Relaxed structures from a DFT study of Si on Ga's site at the intrinsic stacking fault on (111) in GaP (F-43m)

They can include metastable forms, forms that only their symmetry keeps from distorting, and reference structures, such as a clean host or a free molecule. Many lattices were held, and may come from another functional. Learned potentials proposed many of the starting structures, and made any amorphous part.

A periodic cell with the fault and a point defect at one site (95 Ga, 96 P and 1 Si atoms, charge +1), relaxed in r2SCAN:
192
Lattice="11.5961 -6.695 0 0 13.3901 0 0 0 25.2799" pbc="T T T"
P 0.012 0.006 2.331
P 3.854 0.006 2.331
P 1.933 3.334 2.332
P 9.662 -3.347 2.355
P 7.73 0.001 2.352
P 11.595 -0.002 2.352
P 5.799 3.348 2.355
P 9.665 3.347 2.352
P 3.866 6.693 2.352
P 7.731 6.696 2.352
P 1.933 10.04 2.354
P 5.796 10.041 2.352
Ga 7.73 -4.463 3.146
Ga 11.595 -4.463 3.14
Ga 5.793 -1.113 3.132
Ga 9.662 -1.115 3.146
Ga 3.867 2.232 3.14
Ga 7.732 2.232 3.146
Ga 1.933 5.572 3.132
Ga 5.799 5.58 3.146
Ga 9.668 5.582 3.131
Ga 0 8.925 3.146
Ga 3.865 8.924 3.146
Ga 1.933 12.272 3.139
P 7.729 -4.464 5.508
P 1.933 -1.115 5.502
P 5.793 -1.114 5.497
P 9.662 -1.116 5.508
P 0.001 2.23 5.503
P 3.864 2.23 5.503
P 7.731 2.231 5.508
P 1.932 5.573 5.497
P 5.799 5.579 5.508
P 9.668 5.581 5.497
P 0 8.925 5.508
P 3.865 8.925 5.508
Ga 9.664 -5.579 6.294
Ga 3.865 -2.232 6.294
Ga 7.727 -2.23 6.292
Ga 1.933 1.115 6.295
Ga 5.798 1.115 6.294
Ga 9.663 1.115 6.298
Ga 0 4.462 6.294
Ga 3.865 4.462 6.294
Ga 7.735 4.465 6.292
Ga 1.933 7.806 6.292
Ga 5.798 7.81 6.298
Ga 0.001 11.158 6.294
P 9.663 -5.58 8.659
P 3.865 -2.232 8.659
P 7.729 -2.231 8.657
P 1.933 1.115 8.66
P 5.798 1.115 8.659
P 9.663 1.115 8.663
P 0 4.462 8.659
P 3.865 4.463 8.659
P 7.733 4.464 8.657
P 1.933 7.808 8.657
P 5.798 7.81 8.663
P 0 11.158 8.658
Ga 9.663 -3.347 9.45
Ga 5.799 3.348 9.449
Ga 1.933 10.041 9.45
Ga 5.798 -3.347 9.453
Ga 0 -0.001 9.451
Ga 3.866 -0.001 9.452
Ga 7.73 -0.001 9.454
Ga 1.933 3.347 9.452
Ga 9.664 3.348 9.454
Ga 0.001 6.694 9.453
Ga 3.865 6.694 9.454
Ga 7.731 6.694 9.454
P 5.8 -3.347 11.833
P 9.664 -3.348 11.83
P 0 0 11.831
P 3.866 0 11.832
P 7.731 -0.001 11.833
P 1.933 3.348 11.832
P 5.799 3.347 11.829
P 9.663 3.348 11.833
P 0.002 6.696 11.833
P 3.865 6.695 11.833
P 7.731 6.694 11.833
P 1.933 10.043 11.829
Ga 9.663 -5.579 12.623
Ga 3.865 -2.232 12.623
Ga 7.733 -2.233 12.628
Ga 1.933 1.116 12.621
Ga 5.799 1.116 12.623
Ga 9.664 1.116 12.623
Ga 0 4.463 12.623
Ga 3.866 4.463 12.623
Ga 7.729 4.462 12.628
Ga 1.933 7.814 12.627
Ga 5.798 7.811 12.623
Ga 0.001 11.158 12.623
P 9.662 -5.58 15.005
P 3.869 -2.233 15.005
P 7.739 -2.235 15.011
P 1.934 1.116 15.002
P 5.801 1.115 15.005
P 9.665 1.116 15.003
P 0.001 4.466 15.005
P 3.866 4.466 15.005
P 7.725 4.46 15.011
P 1.934 7.82 15.011
P 5.799 7.811 15.003
P -0.001 11.157 15.005
Ga 9.673 -3.352 15.801
Ga 5.803 -3.348 15.791
Ga 0 0 15.781
Ga 3.868 0 15.78
Ga 7.735 -0.002 15.79
Ga 1.934 3.35 15.781
Ga 5.79 3.343 15.801
Ga 9.661 3.347 15.79
Ga 0.002 6.7 15.791
Ga 3.866 6.7 15.79
Ga 7.729 6.693 15.79
Ga 1.934 10.053 15.801
P 9.677 -3.354 18.181
P 5.805 -3.349 18.161
P 3.873 -0.003 18.155
P 7.737 -0.002 18.161
P 5.786 3.341 18.181
P 9.659 3.346 18.161
P 1.933 3.357 18.155
P 0.002 6.702 18.161
P 3.866 6.702 18.161
P 7.727 6.692 18.161
P 11.59 6.692 18.156
P 1.934 10.058 18.181
Ga 1.934 -1.089 18.936
Ga 5.808 -1.12 18.943
Ga 9.671 -1.115 18.949
Ga 0.023 2.22 18.936
Ga 3.844 2.22 18.935
Ga 7.729 2.227 18.949
Ga 11.594 2.239 18.948
Ga 1.934 5.59 18.942
Ga 5.793 5.58 18.949
Ga 9.656 5.575 18.943
Ga 3.87 8.933 18.949
Ga 7.736 8.922 18.949
P 7.75 -4.469 21.318
P 5.811 -1.122 21.313
P 9.679 -1.127 21.318
P 1.934 -1.038 21.346
P 0.068 2.194 21.346
P 3.798 2.193 21.346
P 7.713 2.226 21.318
P 1.933 5.593 21.313
P 5.784 5.567 21.318
P 9.652 5.573 21.313
P 0.005 8.947 21.318
P 3.863 8.946 21.318
Ga 3.887 -2.217 22.126
Ga 7.745 -2.238 22.115
Si 1.933 1.116 22.11
Ga 5.796 1.09 22.126
Ga 9.664 1.117 22.112
Ga 0.024 4.475 22.126
Ga 3.843 4.475 22.126
Ga 7.719 4.457 22.115
Ga 11.576 4.479 22.126
Ga 1.934 7.826 22.114
Ga 5.799 7.811 22.112
Ga 9.666 7.786 22.126
P 1.933 1.116 24.391
P 9.657 -5.576 24.48
P 7.732 -2.232 24.476
P 11.59 -2.227 24.48
P 5.805 1.119 24.48
P 9.664 1.116 24.474
P 3.871 4.467 24.48
P 7.731 4.463 24.476
P 1.933 7.811 24.476
P 5.798 7.811 24.474
P 0 11.151 24.48
P 3.867 11.151 24.48
Ga 3.884 -0.011 25.248
Ga 1.933 3.369 25.248
Ga 11.579 6.685 25.248
Ga 5.806 -3.353 25.273
Ga 9.659 -3.344 25.276
Ga 7.739 -0.004 25.273
Ga 9.657 3.343 25.273
Ga 5.804 3.35 25.276
Ga 0 6.704 25.273
Ga 3.866 6.703 25.272
Ga 7.724 6.691 25.273
Ga 1.933 10.037 25.276

A periodic cell with the fault and a point defect at one site (95 Ga, 96 P and 1 Si atoms, charge +1), relaxed in r2SCAN:
192
Lattice="11.5961 -6.695 0 0 13.3901 0 0 0 25.2799" pbc="T T T"
Ga 9.687 -3.337 0.002
Ga 3.863 -0.026 0.002
Ga 1.909 3.358 0.002
Ga 9.642 3.362 0.002
Ga 7.733 6.669 0.002
Ga 1.954 10.057 0.002
P 0 -0.001 2.269
P 5.799 -3.349 2.353
P 9.658 -3.345 2.356
P 3.873 0.002 2.356
P 7.731 -0.001 2.351
P 5.798 3.346 2.353
P 9.663 3.339 2.356
P 1.939 3.351 2.356
P 0 6.694 2.353
P 3.866 6.694 2.351
P 7.725 6.697 2.356
P 1.934 10.034 2.356
Ga 1.952 -1.128 3.125
Ga 5.806 -1.12 3.149
Ga 9.663 -1.109 3.149
Ga 7.725 2.226 3.149
Ga 0.001 2.252 3.125
Ga 1.934 5.586 3.149
Ga 5.792 5.575 3.149
Ga 9.646 5.567 3.125
Ga 3.872 8.921 3.149
Ga 7.727 -4.462 3.152
Ga 3.871 2.233 3.151
Ga 0.001 8.92 3.152
P 7.73 -4.463 5.51
P 1.922 -1.11 5.488
P 5.798 -1.115 5.509
P 9.663 -1.118 5.509
P 0.001 2.217 5.488
P 3.868 2.232 5.51
P 7.733 2.23 5.509
P 1.935 5.577 5.509
P 5.799 5.58 5.509
P 9.676 5.585 5.488
P 0.001 8.924 5.51
P 3.865 8.925 5.509
Ga 9.662 -5.579 6.296
Ga 3.861 -2.229 6.288
Ga 7.731 -2.232 6.302
Ga 1.935 1.116 6.296
Ga 5.8 1.116 6.302
Ga 9.664 1.114 6.302
Ga 0.001 4.457 6.288
Ga 3.867 4.463 6.302
Ga 7.737 4.465 6.288
Ga 1.934 7.809 6.302
Ga 5.798 7.811 6.302
Ga 0.001 11.155 6.296
P 9.665 -5.58 8.658
P 3.861 -2.229 8.653
P 7.731 -2.231 8.663
P 1.932 1.116 8.658
P 5.799 1.116 8.663
P 9.664 1.115 8.663
P 0.001 4.458 8.653
P 3.866 4.464 8.663
P 7.736 4.466 8.653
P 1.933 7.811 8.663
P 5.798 7.811 8.663
P 0 11.16 8.658
Ga 5.795 -3.345 9.452
Ga 9.664 -3.348 9.455
Ga 0.001 0 9.455
Ga 3.865 0.001 9.455
Ga 7.731 0 9.458
Ga 1.933 3.347 9.455
Ga 5.802 3.35 9.452
Ga 9.665 3.348 9.455
Ga 0.001 6.691 9.452
Ga 3.866 6.695 9.458
Ga 7.732 6.695 9.455
Ga 1.933 10.043 9.455
P 5.796 -3.345 11.829
P 9.664 -3.346 11.831
P 0 0.001 11.831
P 3.865 0.001 11.831
P 7.731 0.001 11.833
P 1.932 3.349 11.831
P 5.799 3.35 11.829
P 9.663 3.35 11.831
P 0 6.695 11.829
P 3.865 6.697 11.833
P 7.731 6.696 11.831
P 1.933 10.045 11.831
Ga 9.663 -5.578 12.626
Ga 3.865 -2.23 12.629
Ga 7.73 -2.231 12.625
Ga 1.932 1.118 12.626
Ga 5.797 1.118 12.625
Ga 9.664 1.117 12.625
Ga 0 4.465 12.629
Ga 3.866 4.464 12.625
Ga 7.73 4.465 12.629
Ga 1.932 7.812 12.625
Ga 5.798 7.813 12.625
Ga 0 11.16 12.626
P 9.662 -5.575 15.004
P 3.867 -2.229 15.008
P 7.73 -2.228 15.004
P 1.933 1.12 15.004
P 5.797 1.12 15.004
P 9.663 1.12 15.004
P -0.001 4.469 15.008
P 3.865 4.467 15.004
P 7.728 4.466 15.008
P 1.932 7.815 15.004
P 5.798 7.814 15.004
P -0.001 11.161 15.004
Ga 5.801 -3.346 15.796
Ga 9.662 -3.343 15.791
Ga -0.001 0.004 15.788
Ga 3.866 0.004 15.791
Ga 7.73 0.004 15.79
Ga 5.794 3.349 15.796
Ga 1.933 3.352 15.791
Ga 9.663 3.351 15.791
Ga 0 6.703 15.796
Ga 3.865 6.699 15.79
Ga 7.73 6.699 15.791
Ga 1.932 10.046 15.791
P 5.804 -3.349 18.168
P 9.662 -3.343 18.162
P -0.001 0.002 18.158
P 3.867 0.002 18.162
P 7.73 0.002 18.159
P 5.79 3.346 18.168
P 9.661 3.348 18.162
P 1.932 3.352 18.162
P -0.001 6.705 18.168
P 3.864 6.697 18.159
P 7.727 6.697 18.162
P 1.933 10.043 18.162
Ga 1.933 -1.114 18.935
Ga 5.8 -1.116 18.945
Ga 9.663 -1.11 18.945
Ga -0.001 2.236 18.935
Ga 7.727 2.232 18.945
Ga 1.932 5.585 18.945
Ga 5.794 5.579 18.945
Ga 9.661 5.581 18.935
Ga 3.868 8.927 18.945
Ga 7.738 -4.466 18.956
Ga 3.856 2.229 18.956
Ga -0.001 8.939 18.956
P 7.743 -4.47 21.337
P 1.939 -1.119 21.311
P 5.802 -1.118 21.317
P 9.663 -1.109 21.317
P -0.001 2.241 21.311
P 3.852 2.225 21.337
P 7.724 2.23 21.317
P 1.931 5.586 21.317
P 5.792 5.577 21.317
P 9.655 5.576 21.311
P -0.001 8.942 21.337
P 3.87 8.925 21.317
Ga 9.686 -5.592 22.092
Ga 3.873 -2.236 22.099
Ga 7.737 -2.231 22.106
Ga 1.91 1.104 22.091
Ga 5.794 1.111 22.105
Ga 9.659 1.123 22.105
Ga -0.001 4.475 22.099
Ga 3.858 4.464 22.105
Ga 7.721 4.459 22.099
Ga 1.935 7.818 22.105
Ga 5.801 7.806 22.106
Ga -0.001 11.185 22.091
P 9.731 -5.619 24.502
P 3.877 -2.239 24.469
P 7.746 -2.245 24.474
P 1.865 1.076 24.502
P 5.78 1.108 24.474
P 9.667 1.134 24.474
P 0 4.477 24.469
P 3.85 4.451 24.474
P 7.719 4.456 24.469
P 1.929 7.829 24.474
P 5.816 7.804 24.475
P 0 11.236 24.502
Ga 5.811 -3.355 25.271
Si 0.001 -0.001 25.266
Ga 7.731 -0.001 25.269
Ga 5.785 3.34 25.271
Ga 0 6.709 25.271
Ga 3.865 6.695 25.269
